Relaxed surfaces of Pd6AuAl (Cmcm)

Miller indices refer to the conventional cell with roughly a = 7.4 Å, b = 16.1 Å, c = 4.0 Å. A slab's termination, or an adsorbate's site, needn't be the most stable one. Unless it was free, the lattice is the bulk crystal's, which may come from another functional.

A (010) slab (2 Al, 2 Au and 12 Pd atoms), relaxed in RPBE:
16
Lattice="4.1092 0 0 0 7.5115 0 0 0 20.6317" pbc="T T F"
Pd 1.027 0 7.125
Pd 3.082 1.834 7.347
Pd 3.082 5.677 7.347
Au 1.027 3.756 7.413
Al 3.082 0 9.085
Pd 1.027 1.601 9.367
Pd 3.082 3.756 9.388
Pd 1.027 5.911 9.367
Pd 1.027 3.756 11.244
Pd 3.082 1.601 11.265
Pd 3.082 5.911 11.265
Al 1.027 0 11.547
Au 3.082 3.756 13.219
Pd 1.027 1.834 13.284
Pd 1.027 5.677 13.284
Pd 3.082 0 13.506

A (010) slab with H added as an adsorbate (4 Al, 4 Au, 1 H and 24 Pd atoms), relaxed in RPBE with the first 16 atoms held:
33
Lattice="-8.2185 0 0 -4.1092 -7.5115 0 0 0 20.6317" pbc="T T F"
Pd -7.191 0 5.875
Pd -3.082 0 5.875
Pd -9.246 -5.677 6.097
Pd -5.137 -5.677 6.097
Pd -5.137 -1.834 6.097
Pd -1.027 -1.834 6.097
Au -7.191 -3.756 6.163
Au -3.082 -3.756 6.163
Al -5.137 0 7.835
Al -1.027 0 7.835
Pd -11.3 -5.911 8.117
Pd -7.191 -5.911 8.117
Pd -9.246 -3.756 8.138
Pd -5.137 -3.756 8.138
Pd -7.191 -1.601 8.117
Pd -3.082 -1.601 8.117
Pd -9.253 -5.93 10.029
Pd -5.134 -5.9 10.014
Pd -7.193 -3.785 10.006
Pd -3.084 -3.727 10.006
Pd -5.144 -1.582 10.029
Pd -1.025 -1.611 10.014
Al -3.069 0 10.205
Al -7.21 0 10.297
Pd -7.195 -5.769 12.049
Pd -11.31 -5.657 12.023
Au -9.256 -3.76 11.962
Au -5.147 -3.752 11.962
Pd -7.201 -1.854 12.023
Pd -3.086 -1.743 12.049
Pd -5.221 0 12.335
Pd -0.968 0 12.269
H -3.403 0 12.709

A (010) slab with H added as an adsorbate (4 Al, 4 Au, 1 H and 24 Pd atoms), relaxed in RPBE with the first 16 atoms held:
33
Lattice="-8.2185 0 0 -4.1092 -7.5115 0 0 0 20.6317" pbc="T T F"
Pd -7.191 0 5.875
Pd -3.082 0 5.875
Pd -9.246 -5.677 6.097
Pd -5.137 -5.677 6.097
Pd -5.137 -1.834 6.097
Pd -1.027 -1.834 6.097
Au -7.191 -3.756 6.163
Au -3.082 -3.756 6.163
Al -5.137 0 7.835
Al -1.027 0 7.835
Pd -11.3 -5.911 8.117
Pd -7.191 -5.911 8.117
Pd -9.246 -3.756 8.138
Pd -5.137 -3.756 8.138
Pd -7.191 -1.601 8.117
Pd -3.082 -1.601 8.117
Pd -9.241 -5.916 10.021
Pd -5.142 -5.916 10.021
Pd -3.082 -3.777 10.006
Pd -7.191 -3.734 10.006
Pd -5.131 -1.595 10.02
Pd -1.033 -1.595 10.02
Al -11.3 -7.511 10.206
Al -3.082 0 10.299
Pd -11.3 -5.75 12.044
Pd -7.191 -5.672 12.027
Au -9.247 -3.756 11.96
Au -5.136 -3.756 11.96
Pd -7.191 -1.76 12.044
Pd -3.082 -1.838 12.026
Pd -9.209 -7.511 12.303
Pd -5.174 -7.511 12.303
H -7.191 0 12.656

A (010) slab with H added as an adsorbate (4 Al, 4 Au, 1 H and 24 Pd atoms), relaxed in RPBE with the first 16 atoms held:
33
Lattice="-8.2185 0 0 -4.1092 -7.5115 0 0 0 20.6317" pbc="T T F"
Pd -7.191 0 5.875
Pd -3.082 0 5.875
Pd -9.246 -5.677 6.097
Pd -5.137 -5.677 6.097
Pd -5.137 -1.834 6.097
Pd -1.027 -1.834 6.097
Au -7.191 -3.756 6.163
Au -3.082 -3.756 6.163
Al -5.137 0 7.835
Al -1.027 0 7.835
Pd -11.3 -5.911 8.117
Pd -7.191 -5.911 8.117
Pd -9.246 -3.756 8.138
Pd -5.137 -3.756 8.138
Pd -7.191 -1.601 8.117
Pd -3.082 -1.601 8.117
Pd -9.246 -5.903 10.011
Pd -5.137 -5.913 10.008
Pd -7.188 -3.766 9.984
Pd -3.086 -3.766 9.984
Pd -5.137 -1.628 10.029
Pd -1.027 -1.58 10.016
Al -7.174 -0.009 10.301
Al -3.099 -0.009 10.301
Pd -11.302 -5.677 12.021
Pd -7.19 -5.677 12.021
Au -9.246 -3.792 11.968
Au -5.137 -3.754 11.969
Pd -7.221 -1.852 12.062
Pd -3.052 -1.852 12.062
Pd -5.137 -0.01 12.245
Pd -5.137 -7.488 12.29
H -1.027 -1.684 12.585

A (010) slab with OH added as an adsorbate (4 Al, 4 Au, 1 H, 1 O and 24 Pd atoms), relaxed in RPBE with the first 16 atoms held:
34
Lattice="-8.2185 0 0 -4.1092 -7.5115 0 0 0 20.6317" pbc="T T F"
Pd -7.191 0 5.875
Pd -3.082 0 5.875
Pd -9.246 -5.677 6.097
Pd -5.137 -5.677 6.097
Pd -5.137 -1.834 6.097
Pd -1.027 -1.834 6.097
Au -7.191 -3.756 6.163
Au -3.082 -3.756 6.163
Al -5.137 0 7.835
Al -1.027 0 7.835
Pd -11.3 -5.911 8.117
Pd -7.191 -5.911 8.117
Pd -9.246 -3.756 8.138
Pd -5.137 -3.756 8.138
Pd -7.191 -1.601 8.117
Pd -3.082 -1.601 8.117
Pd -9.264 -5.889 10.02
Pd -5.131 -5.948 10.031
Pd -7.192 -3.758 9.969
Pd -3.068 -3.776 9.988
Pd -5.139 -1.599 9.99
Pd -1.03 -1.577 10.016
Al -11.286 -7.489 10.308
Al -7.208 -7.503 10.295
Au -9.238 -3.748 11.948
Au -5.136 -3.734 11.912
Pd -7.188 -5.666 12.023
Pd -7.184 -1.854 12.001
Pd -3.074 -1.845 12
Pd -11.291 -5.646 12.121
Pd -5.118 -0.017 12.239
Pd -1.04 -0.068 12.33
O -4.092 -6.516 13.834
H -4.663 -5.796 14.158

A (010) slab with OH added as an adsorbate (4 Al, 4 Au, 1 H, 1 O and 24 Pd atoms), relaxed in RPBE with the first 16 atoms held:
34
Lattice="-8.2185 0 0 -4.1092 -7.5115 0 0 0 20.6317" pbc="T T F"
Pd -7.191 0 5.875
Pd -3.082 0 5.875
Pd -9.246 -5.677 6.097
Pd -5.137 -5.677 6.097
Pd -5.137 -1.834 6.097
Pd -1.027 -1.834 6.097
Au -7.191 -3.756 6.163
Au -3.082 -3.756 6.163
Al -5.137 0 7.835
Al -1.027 0 7.835
Pd -11.3 -5.911 8.117
Pd -7.191 -5.911 8.117
Pd -9.246 -3.756 8.138
Pd -5.137 -3.756 8.138
Pd -7.191 -1.601 8.117
Pd -3.082 -1.601 8.117
Pd -9.245 -5.932 10.023
Pd -5.138 -5.932 10.023
Pd -7.191 -3.759 9.967
Pd -3.082 -3.773 9.993
Pd -5.132 -1.582 10.009
Pd -1.032 -1.582 10.009
Al -11.3 -7.507 10.283
Al -7.191 -7.502 10.317
Au -9.241 -3.742 11.928
Au -5.142 -3.742 11.928
Pd -7.191 -5.673 12.038
Pd -3.082 -5.6 12.049
Pd -7.191 -1.891 12.004
Pd -3.082 -1.821 12.021
Pd -5.164 -0.024 12.316
Pd -1 -0.024 12.316
O -11.3 -7.052 13.641
H -11.3 -6.607 14.509

A (010) slab with OH added as an adsorbate (4 Al, 4 Au, 1 H, 1 O and 24 Pd atoms), relaxed in RPBE with the first 16 atoms held:
34
Lattice="-8.2185 0 0 -4.1092 -7.5115 0 0 0 20.6317" pbc="T T F"
Pd -7.191 0 5.875
Pd -3.082 0 5.875
Pd -9.246 -5.677 6.097
Pd -5.137 -5.677 6.097
Pd -5.137 -1.834 6.097
Pd -1.027 -1.834 6.097
Au -7.191 -3.756 6.163
Au -3.082 -3.756 6.163
Al -5.137 0 7.835
Al -1.027 0 7.835
Pd -11.3 -5.911 8.117
Pd -7.191 -5.911 8.117
Pd -9.246 -3.756 8.138
Pd -5.137 -3.756 8.138
Pd -7.191 -1.601 8.117
Pd -3.082 -1.601 8.117
Pd -9.246 -5.924 10.011
Pd -5.137 -5.896 10.031
Pd -7.181 -3.771 9.982
Pd -3.092 -3.771 9.982
Pd -5.137 -1.602 10.015
Pd -1.027 -1.583 9.982
Al -11.313 -7.487 10.304
Al -7.179 -7.487 10.304
Au -9.246 -3.691 11.894
Au -5.137 -3.776 11.961
Pd -7.178 -1.846 12
Pd -3.095 -1.846 12
Pd -11.281 -5.683 12.085
Pd -7.211 -5.683 12.085
Pd -1.027 -0.028 12.25
Pd -5.137 -0.078 12.273
O -9.246 -6.141 13.746
H -9.246 -6.603 14.605
